Relaxed structures from a DFT study of interstitial N at the 90° Shockley partial in Si (Fd-3m)

They can include metastable forms and reference structures, such as a clean host or a free molecule. Learned potentials proposed many of the starting structures, and made any amorphous part.

The defect in the dipole's cell (NSi576, net moment 1 μB), relaxed in r2SCAN:
577
Lattice="18.8433 -18.9121 -0.0004 21.0148 18.9121 -0.0003 0 0 15.3992" pbc="T T T"
Si 16.464 -12.978 0.029
Si 23.085 -12.987 0.045
Si 18.678 -12.194 0.031
Si 25.258 -12.152 0.044
Si 11.939 -9.83 0.019
Si 25.232 -9.816 0.002
Si 7.475 -6.647 0.04
Si 9.707 -5.782 0.04
Si 30.763 3.43 0.022
Si 30.741 5.832 0.02
Si 32.967 6.689 0.027
Si 28.495 9.867 0.02
Si 15.177 12.153 0.008
Si 21.754 12.214 0.026
Si 17.349 12.993 0.018
Si 23.968 13.004 0.037
Si 21.006 -16.148 0.085
Si 16.564 -15.337 0.06
Si 9.697 -3.367 0.063
Si 31.802 -2.86 0.061
Si 5.067 -2.744 0.095
Si 37.997 -0.388 0.11
Si 35.77 0.423 0.118
Si 35.369 2.772 0.058
Si 8.645 2.898 0.129
Si 4.34 3.571 0.095
Si 17.261 15.344 0.05
Si 23.871 15.363 0.073
Si 19.433 16.161 0.062
Si 31.416 -0.534 0.249
Si 4.735 -0.389 0.245
Si 2.477 0.406 0.165
Si 9.087 0.619 0.529
N 29.733 -0.191 0.705
Si 11.357 0.628 1.427
Si 15.75 -0.395 1.701
Si 24.755 0.393 1.741
Si 13.153 -3.47 1.826
Si 19.916 -3.537 1.847
Si 15.454 -2.739 1.828
Si 22.157 -2.731 1.849
Si 22.465 -0.385 1.784
Si 18.014 0.395 1.769
Si 18.289 2.745 1.827
Si 24.99 2.747 1.844
Si 11.774 2.91 1.79
Si 27.284 3.488 1.841
Si 13.989 3.594 1.812
Si 20.526 3.551 1.843
Si 15.3 -9.83 1.921
Si 21.948 -9.844 1.926
Si 28.521 -9.796 1.882
Si 10.817 -9.017 1.946
Si 17.532 -9.049 1.917
Si 24.145 -9.038 1.925
Si 30.734 -6.775 1.884
Si 17.567 -6.686 1.882
Si 24.17 -6.694 1.898
Si 32.926 -6 1.932
Si 19.801 -5.896 1.881
Si 26.376 -5.926 1.891
Si 13.088 -5.85 1.877
Si 26.45 -3.588 1.896
Si 14.053 5.933 1.852
Si 20.633 5.91 1.875
Si 27.344 5.87 1.885
Si 29.599 6.645 1.934
Si 16.259 6.702 1.872
Si 22.866 6.703 1.884
Si 9.686 6.8 1.87
Si 16.282 9.046 1.905
Si 29.611 9.047 1.944
Si 22.899 9.066 1.915
Si 11.902 9.818 1.877
Si 18.478 9.853 1.913
Si 25.13 9.853 1.925
Si 18.442 12.206 1.945
Si 17.691 -16.141 1.996
Si 19.889 -15.348 2.002
Si 13.102 -13.001 1.956
Si 19.786 -12.992 1.963
Si 15.327 -12.199 1.95
Si 21.984 -12.198 1.964
Si 10.829 -6.613 1.953
Si 6.319 -5.881 1.971
Si 32.881 -3.677 1.957
Si 6.245 -3.51 2.009
Si 28.676 -2.95 1.99
Si 35.008 -2.776 1.976
Si 8.467 -2.646 2.024
Si 34.741 -0.416 2.035
Si 31.978 2.677 1.965
Si 5.437 2.77 2.031
Si 34.192 3.541 1.977
Si 7.566 3.661 2.042
Si 7.508 5.992 1.974
Si 25.106 12.224 1.957
Si 20.639 13.005 1.955
Si 20.536 15.361 1.989
Si 22.732 16.155 2.005
Si 1.407 -0.397 2.084
Si 32.524 0.348 2.084
Si 39.013 0.41 2.063
Si 5.803 0.423 2.197
Si 29.33 -0.724 2.334
Si 8.084 -0.309 2.388
Si 12.377 -0.303 3.422
Si 14.672 0.405 3.6
Si 12.028 -2.644 3.742
Si 19.093 -0.399 3.698
Si 25.658 -0.392 3.74
Si 21.352 0.408 3.706
Si 27.884 0.394 3.737
Si 14.999 2.748 3.728
Si 10.774 3.758 3.741
Si 18.636 -9.844 3.848
Si 20.851 -9.052 3.846
Si 27.418 -9.066 3.815
Si 14.169 -9.046 3.842
Si 27.42 -6.751 3.814
Si 14.2 -6.665 3.807
Si 20.882 -6.693 3.814
Si 29.651 -6.127 3.844
Si 16.455 -5.901 3.8
Si 23.094 -5.891 3.815
Si 16.557 -3.537 3.759
Si 23.192 -3.535 3.791
Si 18.821 -2.75 3.765
Si 25.409 -2.745 3.797
Si 31.288 -0.677 3.799
Si 28.369 2.71 3.797
Si 21.612 2.76 3.765
Si 17.222 3.538 3.754
Si 23.873 3.548 3.769
Si 17.325 5.894 3.791
Si 23.973 5.912 3.804
Si 10.78 6.063 3.783
Si 12.999 6.739 3.781
Si 19.54 6.699 3.803
Si 26.226 6.684 3.814
Si 13.001 9.06 3.802
Si 19.572 9.058 3.834
Si 26.255 9.064 3.846
Si 15.198 9.834 3.834
Si 21.786 9.853 3.843
Si 21.003 -16.153 3.936
Si 16.547 -15.352 3.913
Si 16.452 -12.991 3.882
Si 23.079 -12.996 3.895
Si 18.668 -12.204 3.882
Si 25.252 -12.166 3.895
Si 11.93 -9.845 3.869
Si 25.221 -9.835 3.854
Si 7.476 -6.649 3.891
Si 9.707 -5.783 3.89
Si 29.683 -3.843 3.87
Si 9.698 -3.367 3.913
Si 31.809 -2.949 3.889
Si 5.067 -2.745 3.945
Si 35.349 2.752 3.913
Si 30.717 3.389 3.863
Si 4.336 3.565 3.945
Si 30.713 5.805 3.862
Si 32.946 6.667 3.875
Si 28.495 9.864 3.871
Si 15.166 12.169 3.868
Si 21.754 12.213 3.875
Si 17.341 12.998 3.873
Si 23.968 13.003 3.886
Si 17.243 15.349 3.909
Si 23.871 15.362 3.923
Si 19.418 16.161 3.919
Si 37.93 -0.395 3.99
Si 2.476 0.403 4.019
Si 35.662 0.391 4.016
Si 8.648 2.897 3.979
Si 4.735 -0.391 4.096
Si 9.093 0.619 4.38
Si 11.364 0.628 5.278
Si 28.842 -0.579 5.608
Si 15.75 -0.395 5.55
Si 18.013 0.394 5.619
Si 11.777 2.91 5.64
Si 28.52 -9.809 5.735
Si 17.554 -6.697 5.732
Si 24.156 -6.702 5.744
Si 13.087 -5.852 5.727
Si 19.786 -5.906 5.733
Si 26.362 -5.937 5.732
Si 26.426 -3.599 5.716
Si 13.153 -3.471 5.675
Si 19.891 -3.546 5.702
Si 28.644 -2.906 5.725
Si 15.454 -2.74 5.678
Si 22.122 -2.739 5.708
Si 22.356 -0.385 5.664
Si 24.587 0.421 5.652
Si 18.287 2.743 5.677
Si 24.949 2.763 5.707
Si 20.523 3.55 5.693
Si 27.244 3.519 5.718
Si 13.993 3.594 5.662
Si 14.055 5.932 5.702
Si 20.631 5.909 5.724
Si 27.326 5.89 5.748
Si 16.261 6.7 5.721
Si 22.864 6.703 5.733
Si 9.685 6.789 5.722
Si 11.912 9.77 5.745
Si 17.687 -16.144 5.844
Si 13.07 -13.037 5.804
Si 19.782 -12.996 5.813
Si 15.302 -12.223 5.799
Si 21.98 -12.203 5.813
Si 15.286 -9.848 5.771
Si 21.943 -9.849 5.776
Si 17.519 -9.062 5.767
Si 10.814 -9.022 5.796
Si 24.138 -9.045 5.773
Si 30.75 -6.837 5.762
Si 10.829 -6.617 5.802
Si 32.91 -5.983 5.798
Si 6.319 -5.881 5.821
Si 32.858 -3.647 5.844
Si 34.981 -2.757 5.835
Si 31.895 2.637 5.804
Si 34.14 3.493 5.822
Si 7.506 5.986 5.825
Si 29.593 6.632 5.788
Si 16.282 9.044 5.753
Si 29.61 9.038 5.795
Si 22.898 9.066 5.764
Si 18.478 9.852 5.763
Si 25.128 9.855 5.774
Si 18.44 12.206 5.795
Si 25.106 12.224 5.806
Si 20.638 13.002 5.804
Si 20.533 15.358 5.838
Si 19.885 -15.352 5.851
Si 6.246 -3.51 5.858
Si 8.468 -2.646 5.873
Si 1.4 -0.401 5.932
Si 34.46 -0.433 5.889
Si 32.041 0.245 5.911
Si 39.001 0.407 5.909
Si 5.436 2.767 5.88
Si 7.566 3.656 5.892
Si 22.729 16.153 5.853
Si 5.804 0.421 6.046
Si 8.086 -0.31 6.237
Si 12.384 -0.303 7.275
Si 27.851 0.341 7.483
Si 14.681 0.405 7.456
Si 16.55 -3.541 7.613
Si 23.185 -3.543 7.635
Si 18.809 -2.753 7.623
Si 25.402 -2.754 7.629
Si 12.031 -2.644 7.593
Si 19.063 -0.4 7.567
Si 25.617 -0.4 7.568
Si 21.303 0.414 7.593
Si 15.001 2.75 7.581
Si 28.348 2.671 7.633
Si 21.597 2.764 7.624
Si 17.225 3.536 7.608
Si 23.854 3.561 7.635
Si 10.775 3.755 7.592
Si 17.326 5.893 7.642
Si 10.781 6.059 7.635
Si 13.004 6.724 7.64
Si 16.444 -12.997 7.728
Si 23.08 -12.995 7.744
Si 18.662 -12.209 7.73
Si 25.253 -12.164 7.743
Si 11.926 -9.852 7.718
Si 18.632 -9.848 7.697
Si 25.222 -9.832 7.702
Si 14.165 -9.051 7.691
Si 20.847 -9.056 7.695
Si 27.419 -9.061 7.662
Si 14.197 -6.669 7.657
Si 20.876 -6.698 7.663
Si 27.418 -6.744 7.655
Si 7.477 -6.649 7.74
Si 29.638 -6.078 7.657
Si 16.451 -5.904 7.652
Si 23.088 -5.897 7.663
Si 9.708 -5.783 7.739
Si 29.643 -3.777 7.65
Si 30.699 3.368 7.724
Si 30.706 5.79 7.721
Si 23.965 5.922 7.662
Si 19.541 6.696 7.655
Si 26.215 6.701 7.672
Si 32.939 6.658 7.726
Si 13.01 9.039 7.669
Si 19.572 9.056 7.684
Si 26.251 9.075 7.7
Si 15.2 9.831 7.682
Si 21.786 9.85 7.695
Si 28.494 9.865 7.72
Si 15.168 12.166 7.714
Si 21.753 12.211 7.725
Si 17.338 13.004 7.721
Si 23.968 13.001 7.735
Si 21.003 -16.153 7.783
Si 16.535 -15.358 7.756
Si 9.7 -3.367 7.762
Si 31.763 -2.889 7.779
Si 5.067 -2.746 7.794
Si 37.879 -0.399 7.805
Si 35.583 0.381 7.808
Si 35.332 2.749 7.752
Si 8.648 2.895 7.83
Si 4.337 3.566 7.793
Si 17.239 15.358 7.756
Si 23.87 15.36 7.772
Si 19.413 16.163 7.763
Si 4.735 -0.392 7.944
Si 2.477 0.402 7.861
Si 31.228 -0.614 8.048
Si 9.095 0.618 8.229
Si 11.364 0.628 9.127
Si 29.035 -0.628 9.185
Si 15.752 -0.396 9.415
Si 13.153 -3.471 9.528
Si 28.64 -2.911 9.545
Si 15.455 -2.741 9.534
Si 22.37 -0.385 9.52
Si 18.015 0.393 9.496
Si 24.605 0.42 9.507
Si 18.287 2.743 9.535
Si 11.777 2.909 9.492
Si 13.993 3.591 9.517
Si 15.315 -12.209 9.648
Si 15.293 -9.838 9.62
Si 21.944 -9.848 9.625
Si 28.521 -9.802 9.583
Si 17.525 -9.056 9.617
Si 10.815 -9.021 9.645
Si 24.14 -9.043 9.622
Si 30.738 -6.795 9.589
Si 17.558 -6.693 9.583
Si 24.16 -6.699 9.591
Si 32.916 -5.985 9.642
Si 13.088 -5.852 9.578
Si 19.79 -5.903 9.584
Si 26.365 -5.932 9.575
Si 26.427 -3.595 9.553
Si 19.897 -3.544 9.553
Si 22.13 -2.738 9.558
Si 24.954 2.762 9.556
Si 20.522 3.549 9.556
Si 27.249 3.516 9.556
Si 14.056 5.929 9.562
Si 20.631 5.909 9.581
Si 27.327 5.889 9.591
Si 29.592 6.638 9.638
Si 16.261 6.701 9.571
Si 22.863 6.702 9.594
Si 9.687 6.795 9.571
Si 16.283 9.045 9.603
Si 29.609 9.041 9.644
Si 22.898 9.066 9.619
Si 11.905 9.802 9.585
Si 18.478 9.854 9.612
Si 25.127 9.858 9.629
Si 18.44 12.209 9.641
Si 17.683 -16.144 9.686
Si 19.883 -15.352 9.697
Si 13.087 -13.016 9.654
Si 19.781 -12.996 9.66
Si 21.98 -12.202 9.662
Si 10.829 -6.616 9.652
Si 6.319 -5.882 9.67
Si 32.861 -3.653 9.685
Si 6.247 -3.51 9.706
Si 34.987 -2.759 9.689
Si 8.469 -2.646 9.722
Si 38.981 0.405 9.727
Si 31.945 2.666 9.669
Si 5.437 2.769 9.729
Si 34.171 3.524 9.672
Si 7.567 3.66 9.741
Si 7.508 5.99 9.674
Si 25.106 12.226 9.657
Si 20.637 13.005 9.651
Si 20.532 15.362 9.684
Si 22.729 16.154 9.699
Si 1.387 -0.4 9.764
Si 34.594 -0.413 9.798
Si 32.307 0.315 9.895
Si 5.808 0.423 9.891
Si 8.087 -0.31 10.085
Si 12.375 -0.304 11.126
Si 28.043 0.339 11.143
Si 14.669 0.404 11.309
Si 12.027 -2.645 11.443
Si 19.103 -0.399 11.435
Si 25.763 -0.39 11.359
Si 14.999 2.746 11.434
Si 28.396 2.679 11.449
Si 10.773 3.759 11.442
Si 18.641 -9.839 11.546
Si 27.423 -9.05 11.51
Si 14.172 -9.043 11.541
Si 20.856 -9.047 11.545
Si 14.202 -6.662 11.508
Si 20.889 -6.688 11.513
Si 27.427 -6.731 11.501
Si 29.645 -6.052 11.504
Si 16.458 -5.899 11.504
Si 23.103 -5.884 11.512
Si 29.659 -3.747 11.489
Si 16.561 -3.536 11.466
Si 23.21 -3.527 11.483
Si 18.825 -2.749 11.48
Si 25.431 -2.735 11.469
Si 21.367 0.405 11.474
Si 21.613 2.759 11.481
Si 17.221 3.538 11.46
Si 23.873 3.546 11.495
Si 17.326 5.894 11.492
Si 23.973 5.912 11.518
Si 10.779 6.064 11.485
Si 12.997 6.745 11.489
Si 19.539 6.7 11.506
Si 26.223 6.692 11.523
Si 12.998 9.068 11.516
Si 19.572 9.058 11.533
Si 15.199 9.833 11.531
Si 21.786 9.854 11.545
Si 21.003 -16.15 11.63
Si 16.555 -15.344 11.607
Si 16.458 -12.984 11.577
Si 23.082 -12.991 11.593
Si 18.673 -12.199 11.58
Si 25.255 -12.159 11.593
Si 11.932 -9.841 11.568
Si 25.227 -9.825 11.551
Si 7.476 -6.648 11.59
Si 9.707 -5.782 11.589
Si 9.697 -3.367 11.612
Si 31.797 -2.9 11.626
Si 5.068 -2.745 11.641
Si 35.359 2.765 11.605
Si 30.728 3.4 11.569
Si 4.337 3.569 11.641
Si 30.719 5.812 11.569
Si 32.952 6.674 11.576
Si 26.254 9.07 11.551
Si 28.495 9.866 11.57
Si 15.169 12.166 11.563
Si 21.754 12.214 11.572
Si 17.342 13 11.571
Si 23.969 13.004 11.585
Si 17.246 15.353 11.606
Si 23.872 15.363 11.619
Si 19.421 16.163 11.615
Si 37.948 -0.391 11.671
Si 2.476 0.405 11.695
Si 35.694 0.407 11.69
Si 8.646 2.898 11.679
Si 4.734 -0.39 11.784
Si 31.361 -0.611 11.906
Si 9.089 0.62 12.08
Si 29.149 -0.59 12.926
Si 11.357 0.628 12.978
Si 15.747 -0.396 13.259
Si 18.009 0.396 13.335
Si 11.774 2.909 13.34
Si 28.52 -9.793 13.435
Si 17.57 -6.684 13.433
Si 24.177 -6.685 13.44
Si 19.806 -5.893 13.435
Si 26.383 -5.912 13.423
Si 13.089 -5.849 13.427
Si 26.46 -3.571 13.395
Si 13.152 -3.47 13.377
Si 19.925 -3.534 13.407
Si 28.67 -2.854 13.387
Si 15.454 -2.74 13.382
Si 22.17 -2.73 13.415
Si 22.511 -0.386 13.383
Si 24.828 0.386 13.386
Si 18.288 2.745 13.383
Si 25 2.746 13.409
Si 27.286 3.499 13.392
Si 13.989 3.595 13.363
Si 20.524 3.552 13.402
Si 14.053 5.934 13.404
Si 20.631 5.911 13.428
Si 27.346 5.878 13.436
Si 16.259 6.7 13.419
Si 22.864 6.705 13.44
Si 9.686 6.802 13.422
Si 16.284 9.042 13.449
Si 11.899 9.828 13.441
Si 17.698 -16.135 13.539
Si 19.894 -15.344 13.549
Si 13.102 -12.997 13.504
Si 19.79 -12.988 13.511
Si 15.328 -12.197 13.498
Si 21.988 -12.193 13.512
Si 15.302 -9.827 13.47
Si 21.953 -9.838 13.475
Si 10.818 -9.015 13.495
Si 17.534 -9.046 13.467
Si 24.149 -9.03 13.471
Si 30.729 -6.761 13.452
Si 10.83 -6.613 13.502
Si 32.921 -5.988 13.494
Si 6.318 -5.88 13.52
Si 32.869 -3.661 13.542
Si 34.997 -2.764 13.539
Si 31.973 2.697 13.511
Si 34.195 3.545 13.521
Si 7.507 5.994 13.524
Si 29.604 6.646 13.489
Si 29.613 9.047 13.494
Si 22.898 9.068 13.467
Si 18.479 9.851 13.46
Si 25.129 9.856 13.478
Si 18.445 12.205 13.489
Si 25.105 12.226 13.507
Si 20.642 13.003 13.501
Si 20.542 15.359 13.533
Si 22.736 16.155 13.549
Si 6.244 -3.508 13.557
Si 8.466 -2.645 13.572
Si 1.425 -0.395 13.617
Si 34.67 -0.408 13.642
Si 39.043 0.418 13.582
Si 5.435 2.771 13.578
Si 7.565 3.662 13.591
Si 5.797 0.423 13.741
Si 32.414 0.359 13.714
Si 8.079 -0.309 13.935
Si 12.374 -0.303 14.974
Si 28.465 0.361 15.018
Si 14.668 0.406 15.154
Si 16.562 -3.535 15.312
Si 23.253 -3.517 15.34
Si 18.825 -2.747 15.319
Si 25.496 -2.733 15.34
Si 12.027 -2.644 15.292
Si 19.104 -0.398 15.258
Si 26.033 -0.417 15.283
Si 21.369 0.406 15.274
Si 14.998 2.749 15.28
Si 28.449 2.713 15.303
Si 21.62 2.76 15.319
Si 17.22 3.541 15.307
Si 23.883 3.548 15.327
Si 10.771 3.758 15.29
Si 17.324 5.897 15.342
Si 10.778 6.063 15.333
Si 12.997 6.74 15.333
Si 18.647 -9.833 15.397
Si 14.178 -9.036 15.391
Si 20.862 -9.041 15.395
Si 27.428 -9.033 15.362
Si 14.205 -6.658 15.356
Si 20.902 -6.68 15.363
Si 27.434 -6.708 15.358
Si 29.639 -5.98 15.367
Si 16.46 -5.896 15.351
Si 23.121 -5.876 15.365
Si 29.643 -3.653 15.378
Si 23.976 5.912 15.358
Si 19.539 6.701 15.354
Si 26.229 6.683 15.366
Si 13.001 9.061 15.356
Si 19.572 9.059 15.384
Si 26.257 9.064 15.397
Si 15.203 9.824 15.378
Si 21.786 9.854 15.395
